Relaxed point defects in SiC (P63mc)

Each is one defect in a periodic cell, named by the atoms that it adds and removes. Nearby atoms may have rearranged, and its site needn't be the most stable one. Unless it was free, the lattice is the bulk crystal's, which may come from another functional.

V in place of one Si atom (C78Si77V, charge +1), relaxed in r2SCAN:
156
Lattice="10.7639 2.6634 5.0481 6.1508 5.3267 -10.0961 -1.5377 7.9901 10.0961" pbc="T T T"
Si 7.715 6.199 -7.554
C 4.611 6.214 -5.661
C 7.689 6.214 -5.662
C 10.765 6.213 -5.652
Si 4.613 4.436 -5.028
Si 7.688 4.436 -5.028
Si 6.15 7.102 -5.034
Si 9.228 7.102 -5.028
Si 12.3 7.099 -5.023
C 4.613 4.439 -3.131
C 7.686 4.44 -3.132
C 6.15 7.102 -3.138
C 9.224 7.102 -3.132
C 12.301 7.101 -3.128
C 15.376 7.094 -3.128
C 7.687 9.764 -3.132
C 10.761 9.766 -3.128
C 13.832 9.766 -3.128
Si 3.08 3.552 -2.506
Si 6.151 3.551 -2.504
Si 4.614 6.215 -2.505
Si 7.686 6.215 -2.507
Si 10.761 6.214 -2.505
Si 13.833 6.207 -2.5
Si 6.151 8.876 -2.505
Si 9.224 8.876 -2.504
Si 12.292 8.875 -2.499
Si 15.352 8.863 -2.506
C 1.586 0.862 -0.622
C 3.082 3.554 -0.607
C 6.153 3.552 -0.605
C 4.616 6.215 -0.608
C 7.688 6.214 -0.609
C 10.763 6.214 -0.606
C 13.838 6.213 -0.605
C 6.152 8.876 -0.608
C 9.226 8.875 -0.606
C 12.299 8.877 -0.604
C 4.614 11.535 -0.606
C 7.693 11.535 -0.606
C 10.763 11.54 -0.604
C 13.837 11.542 -0.605
Si 3.105 1.788 0.031
Si 4.622 4.444 0.023
Si 7.688 4.44 0.016
Si 10.764 4.438 0.01
Si 1.564 4.456 0.031
Si 3.083 7.104 0.024
Si 6.153 7.102 0.02
Si 9.224 7.101 0.016
Si 12.301 7.102 0.018
Si 4.616 9.755 0.024
Si 7.689 9.758 0.023
Si 10.762 9.765 0.023
Si 13.835 9.767 0.021
Si 6.155 12.399 0.031
Si 9.229 12.427 0.025
Si 12.299 12.428 0.023
C 0.001 1.774 1.918
C 3.085 1.776 1.92
C 1.543 4.443 1.92
C 4.616 4.439 1.919
C 7.687 4.439 1.918
C 10.766 4.437 1.923
C 3.079 7.102 1.92
C 6.153 7.1 1.918
C 9.225 7.101 1.918
C 12.305 7.102 1.919
C 4.616 9.763 1.92
C 7.691 9.761 1.919
C 10.765 9.763 1.92
C 13.841 9.765 1.917
C 6.155 12.421 1.919
C 9.229 12.427 1.921
C 12.303 12.427 1.919
C 15.378 12.428 1.916
Si 6.15 3.549 2.546
Si 9.218 3.545 2.518
Si 1.541 6.223 2.549
Si 4.616 6.215 2.547
Si 7.687 6.215 2.543
Si 10.766 6.223 2.518
Si 3.077 8.877 2.548
Si 6.153 8.875 2.547
Si 9.228 8.878 2.545
Si 12.304 8.881 2.544
Si 7.697 11.533 2.549
Si 10.767 11.538 2.548
Si 13.84 11.54 2.545
Si 9.237 14.2 2.55
Si 12.302 14.199 2.546
Si 3.082 3.554 2.551
Si 4.615 11.534 2.551
C 6.144 3.549 4.444
C 9.18 3.522 4.427
C -0.002 3.552 4.435
C 3.074 3.551 4.443
C 1.537 6.215 4.443
C 4.61 6.215 4.444
C 7.682 6.215 4.442
C 10.766 6.264 4.427
C 3.075 8.878 4.444
C 6.149 8.878 4.443
C 9.222 8.88 4.443
C 12.306 8.883 4.443
C 4.612 11.541 4.443
C 7.688 11.541 4.443
C 10.762 11.538 4.444
C 13.842 11.54 4.443
C 12.298 14.196 4.444
V 10.764 4.435 5.038
Si 1.538 4.44 5.069
Si 4.607 4.442 5.073
Si 7.66 4.45 5.08
Si 3.074 7.103 5.071
Si 6.141 7.106 5.072
Si 9.2 7.118 5.079
Si 1.539 9.764 5.066
Si 4.612 9.764 5.071
Si 7.683 9.768 5.072
Si 10.764 9.766 5.072
Si 9.226 12.427 5.071
Si 12.301 12.419 5.072
Si 13.837 15.059 5.079
C 0.001 7.098 6.967
C 3.075 7.102 6.968
C 6.149 7.102 6.968
C 9.221 7.105 6.967
C 1.542 9.766 6.967
C 4.614 9.766 6.967
C 7.686 9.766 6.968
C 10.764 9.763 6.968
C 9.226 12.427 6.968
C 12.302 12.425 6.968
Si 1.541 6.21 7.592
Si 4.611 6.214 7.596
Si 7.682 6.217 7.6
Si 10.764 6.242 7.59
Si 0.011 8.872 7.566
Si 3.08 8.876 7.593
Si 6.149 8.878 7.595
Si 9.223 8.885 7.596
Si 7.686 11.543 7.591
Si 10.763 11.54 7.592
C 3.083 8.877 9.491
C 6.152 8.877 9.492
C 9.225 8.878 9.491
C 7.688 11.541 9.49
C 10.764 11.54 9.492
Si 9.222 7.102 10.117
Si 4.62 9.768 10.12
Si 7.688 9.764 10.114
Si 10.763 9.763 10.114
C 4.618 9.765 12.017
C 7.69 9.761 12.015
Si 9.228 8.873 12.639

V in place of one Si atom (C32Si31V, charge +1), relaxed in HSE06:
64
Lattice="7.6885 2.6634 -5.0481 -1.5377 7.9901 -5.0481 7.6885 2.6634 5.0481" pbc="T T T"
C 4.608 9.763 -8.174
C 7.687 9.761 -8.174
Si 3.071 8.874 -7.547
Si 6.147 8.876 -7.547
C 4.61 6.215 -5.654
C 7.69 6.257 -5.663
C 3.077 8.879 -5.652
C 6.148 8.876 -5.654
C 9.226 8.881 -5.654
C 10.76 11.538 -5.652
V 7.688 4.439 -5.061
Si 4.587 4.453 -5.014
Si 0 7.073 -5.015
Si 3.071 7.103 -5.023
Si 6.124 7.117 -5.014
Si 9.249 7.115 -5.012
Si 4.613 9.766 -5.027
Si 7.686 9.762 -5.027
Si 10.764 9.764 -5.021
Si 12.301 12.401 -5.013
C 1.539 4.441 -3.129
C 4.606 4.441 -3.126
C 7.686 4.44 -3.138
C 10.767 4.44 -3.126
C 3.073 7.104 -3.129
C 6.144 7.107 -3.125
C 9.228 7.105 -3.125
C 12.295 7.108 -3.131
C 4.611 9.762 -3.131
C 7.685 9.762 -3.13
C 10.759 9.766 -3.126
C 13.831 9.768 -3.131
Si 6.128 3.54 -2.507
Si 9.247 3.538 -2.506
Si -0.003 3.561 -2.529
Si 3.071 3.551 -2.5
Si 1.541 6.214 -2.5
Si 4.607 6.217 -2.497
Si 7.686 6.239 -2.507
Si 10.766 6.216 -2.498
Si 3.078 8.875 -2.499
Si 6.148 8.881 -2.501
Si 9.225 8.882 -2.499
Si 12.296 8.881 -2.502
C 1.576 0.865 -0.614
C 3.078 3.553 -0.604
C 6.158 3.555 -0.605
C 9.221 3.552 -0.604
C 4.61 6.216 -0.604
C 7.688 6.208 -0.605
C 10.764 6.217 -0.605
C 13.804 6.191 -0.615
C 6.151 8.873 -0.605
C 9.225 8.873 -0.604
Si 3.1 1.79 0.033
Si 4.615 4.446 0.02
Si 7.689 4.439 0.015
Si 10.764 4.441 0.021
Si 6.145 7.097 0.021
Si 9.226 7.101 0.023
C 7.686 4.44 1.928
C 10.765 4.443 1.918
Si 6.14 3.546 2.519
Si 9.232 3.547 2.52

V in place of one Si atom (C32Si31V, atomic moments summing to 1 μB), loosely relaxed in HSE06:
64
Lattice="7.6885 2.6634 -5.0481 -1.5377 7.9901 -5.0481 7.6885 2.6634 5.0481" pbc="T T T"
C 4.608 9.761 -8.174
C 7.689 9.764 -8.173
Si 3.074 8.879 -7.544
Si 6.147 8.879 -7.549
C 4.617 6.212 -5.654
C 7.699 6.303 -5.683
C 6.149 8.885 -5.654
C 9.236 8.886 -5.652
C 10.761 11.529 -5.651
C 3.09 8.881 -5.648
V 7.673 4.442 -5.089
Si 4.588 4.437 -5.02
Si 0.006 7.092 -5.022
Si 3.077 7.102 -5.028
Si 6.145 7.117 -5.023
Si 9.236 7.115 -5.021
Si 4.617 9.771 -5.025
Si 7.692 9.761 -5.026
Si 10.763 9.765 -5.024
Si 12.294 12.412 -5.019
C 1.541 4.443 -3.135
C 4.605 4.44 -3.125
C 7.681 4.438 -3.093
C 10.764 4.438 -3.123
C 3.072 7.104 -3.132
C 6.146 7.107 -3.126
C 9.224 7.106 -3.127
C 12.292 7.109 -3.133
C 4.611 9.761 -3.132
C 7.686 9.759 -3.134
C 10.757 9.768 -3.126
C 13.827 9.769 -3.135
Si -0.002 3.571 -2.517
Si 3.071 3.552 -2.499
Si 6.146 3.552 -2.506
Si 9.222 3.551 -2.5
Si 1.541 6.215 -2.499
Si 4.608 6.216 -2.504
Si 7.682 6.213 -2.507
Si 10.759 6.216 -2.501
Si 3.076 8.874 -2.498
Si 6.148 8.879 -2.5
Si 9.223 8.876 -2.497
Si 12.295 8.88 -2.502
C 1.618 0.849 -0.638
C 9.227 3.55 -0.59
C 3.081 3.555 -0.602
C 6.152 3.554 -0.6
C 4.611 6.216 -0.608
C 7.683 6.211 -0.6
C 10.75 6.213 -0.607
C 13.758 6.163 -0.625
C 6.151 8.875 -0.602
C 9.229 8.867 -0.602
Si 3.093 1.778 0.028
Si 4.616 4.444 0.022
Si 7.687 4.439 0.023
Si 10.768 4.439 0.022
Si 6.147 7.099 0.021
Si 9.22 7.098 0.021
C 7.687 4.44 1.939
C 10.768 4.444 1.914
Si 6.134 3.544 2.536
Si 9.243 3.542 2.538

V in place of one Si atom (C32Si31V, charge -1, atomic moments summing to 1.8 μB), relaxed in HSE06:
64
Lattice="7.6885 2.6634 -5.0481 -1.5377 7.9901 -5.0481 7.6885 2.6634 5.0481" pbc="T T T"
C 4.612 9.769 -8.176
C 7.691 9.764 -8.175
Si 3.081 8.883 -7.547
Si 6.149 8.884 -7.547
C 4.616 6.21 -5.653
C 7.685 6.361 -5.702
C 3.106 8.88 -5.652
C 6.144 8.905 -5.652
C 9.242 8.892 -5.654
C 10.759 11.52 -5.654
V 7.686 4.439 -5.09
Si 0.023 7.094 -5.031
Si 3.079 7.099 -5.035
Si 6.152 7.126 -5.032
Si 9.22 7.116 -5.031
Si 4.618 9.776 -5.022
Si 7.696 9.765 -5.028
Si 10.765 9.765 -5.026
Si 12.285 12.427 -5.028
C 1.545 4.442 -3.137
C 4.608 4.439 -3.128
C 10.766 4.437 -3.124
C 3.073 7.101 -3.138
C 6.147 7.107 -3.128
C 9.217 7.103 -3.131
C 12.285 7.111 -3.135
C 4.612 9.757 -3.134
C 7.686 9.752 -3.138
C 10.759 9.769 -3.127
C 13.823 9.775 -3.137
C 7.685 4.44 -3.028
Si -0.003 3.58 -2.5
Si 3.074 3.551 -2.499
Si 6.161 3.561 -2.495
Si 9.211 3.559 -2.495
Si 1.54 6.214 -2.501
Si 4.611 6.215 -2.51
Si 7.683 6.199 -2.495
Si 10.753 6.215 -2.503
Si 3.075 8.873 -2.502
Si 6.149 8.878 -2.497
Si 9.224 8.872 -2.5
Si 12.297 8.88 -2.501
C 1.671 0.811 -0.653
C 13.709 6.143 -0.655
C 3.073 3.546 -0.602
C 6.138 3.557 -0.585
C 9.23 3.55 -0.584
C 4.61 6.214 -0.612
C 7.676 6.221 -0.585
C 10.737 6.205 -0.608
C 6.151 8.881 -0.6
C 9.238 8.85 -0.605
Si 3.094 1.759 0.019
Si 4.604 4.443 0.024
Si 7.683 4.441 0.031
Si 10.769 4.434 0.023
Si 6.141 7.106 0.023
Si 9.22 7.092 0.023
Si 12.28 7.086 0.017
C 7.687 4.441 1.949
C 10.773 4.445 1.913
Si 6.125 3.54 2.547
Si 9.249 3.536 2.549

V in place of one Si atom (C32Si31V, charge -3, atomic moments summing to 2.7 μB), relaxed in HSE06:
64
Lattice="7.6885 2.6634 -5.0481 -1.5377 7.9901 -5.0481 7.6885 2.6634 5.0481" pbc="T T T"
C 4.609 9.771 -8.177
C 7.693 9.763 -8.172
Si 3.081 8.888 -7.536
Si 6.147 8.891 -7.544
C 4.599 6.222 -5.656
C 7.676 6.425 -5.737
C 6.138 8.91 -5.652
C 3.108 8.887 -5.643
C 9.255 8.886 -5.645
C 10.77 11.511 -5.645
V 7.703 4.431 -5.081
Si 4.621 4.432 -5.039
Si -0.006 7.122 -5.031
Si 3.067 7.106 -5.034
Si 6.16 7.098 -5.039
Si 9.204 7.078 -5.033
Si 7.699 9.75 -5.031
Si 4.618 9.777 -5.023
Si 10.766 9.763 -5.022
Si 12.311 12.459 -5.033
C 1.546 4.441 -3.138
C 4.608 4.438 -3.132
C 10.767 4.436 -3.124
C 3.073 7.104 -3.132
C 6.148 7.105 -3.131
C 9.219 7.101 -3.128
C 12.28 7.117 -3.143
C 7.687 9.748 -3.143
C 4.615 9.756 -3.138
C 10.755 9.77 -3.121
C 13.816 9.776 -3.143
C 7.69 4.437 -2.968
Si -0.007 3.584 -2.493
Si 3.076 3.552 -2.501
Si 6.175 3.567 -2.495
Si 9.204 3.563 -2.491
Si 1.539 6.211 -2.491
Si 4.616 6.21 -2.513
Si 7.685 6.184 -2.495
Si 10.75 6.211 -2.496
Si 3.077 8.879 -2.491
Si 6.151 8.876 -2.502
Si 9.219 8.867 -2.488
Si 12.294 8.882 -2.497
C 1.731 0.775 -0.692
C 13.65 6.119 -0.689
C 9.247 3.538 -0.574
C 3.081 3.553 -0.61
C 6.131 3.557 -0.576
C 4.612 6.215 -0.613
C 7.672 6.227 -0.577
C 10.728 6.209 -0.603
C 9.233 8.844 -0.595
C 6.151 8.871 -0.61
Si 3.054 1.769 0.016
Si 4.599 4.441 0.018
Si 7.691 4.437 0.025
Si 10.781 4.437 0.016
Si 6.141 7.113 0.019
Si 9.217 7.091 0.026
C 7.685 4.439 1.941
C 10.778 4.449 1.905
Si 6.117 3.539 2.555
Si 9.256 3.534 2.551

V in place of one Si atom (C32Si31V, charge -2, atomic moments summing to 2.3 μB), relaxed in HSE06:
64
Lattice="7.6885 2.6634 -5.0481 -1.5377 7.9901 -5.0481 7.6885 2.6634 5.0481" pbc="T T T"
C 4.609 9.773 -8.181
C 7.691 9.763 -8.17
Si 3.081 8.887 -7.542
Si 6.144 8.887 -7.544
C 4.609 6.215 -5.656
C 7.682 6.407 -5.724
C 9.249 8.893 -5.651
C 10.76 11.513 -5.651
C 3.11 8.885 -5.648
C 6.141 8.913 -5.65
V 7.69 4.435 -5.1
Si 4.62 4.428 -5.033
Si 0.024 7.098 -5.029
Si 3.077 7.103 -5.037
Si 6.162 7.102 -5.034
Si 9.212 7.108 -5.038
Si 4.621 9.779 -5.023
Si 7.694 9.758 -5.026
Si 10.763 9.765 -5.025
Si 12.284 12.434 -5.036
C 1.543 4.444 -3.139
C 4.607 4.44 -3.129
C 10.768 4.437 -3.121
C 3.073 7.103 -3.137
C 6.147 7.106 -3.129
C 9.217 7.101 -3.134
C 12.281 7.116 -3.142
C 7.686 9.75 -3.137
C 4.612 9.757 -3.137
C 10.756 9.771 -3.125
C 13.817 9.776 -3.141
C 7.693 4.434 -2.995
Si -0.007 3.587 -2.496
Si 3.074 3.553 -2.501
Si 6.168 3.571 -2.498
Si 9.211 3.561 -2.486
Si 1.539 6.214 -2.498
Si 4.615 6.213 -2.512
Si 7.681 6.186 -2.501
Si 10.752 6.215 -2.497
Si 3.076 8.875 -2.498
Si 6.149 8.877 -2.5
Si 9.221 8.867 -2.497
Si 12.295 8.881 -2.498
C 1.715 0.785 -0.666
C 13.668 6.123 -0.674
C 3.075 3.548 -0.605
C 9.238 3.543 -0.574
C 6.134 3.559 -0.581
C 4.61 6.216 -0.613
C 7.672 6.222 -0.582
C 10.728 6.207 -0.603
C 9.24 8.843 -0.603
C 6.153 8.881 -0.602
Si 3.083 1.759 0.021
Si 4.601 4.442 0.021
Si 7.685 4.439 0.032
Si 10.772 4.439 0.022
Si 6.142 7.11 0.021
Si 9.217 7.087 0.023
C 10.776 4.448 1.911
C 7.686 4.44 1.952
Si 6.116 3.539 2.552
Si 9.254 3.534 2.557
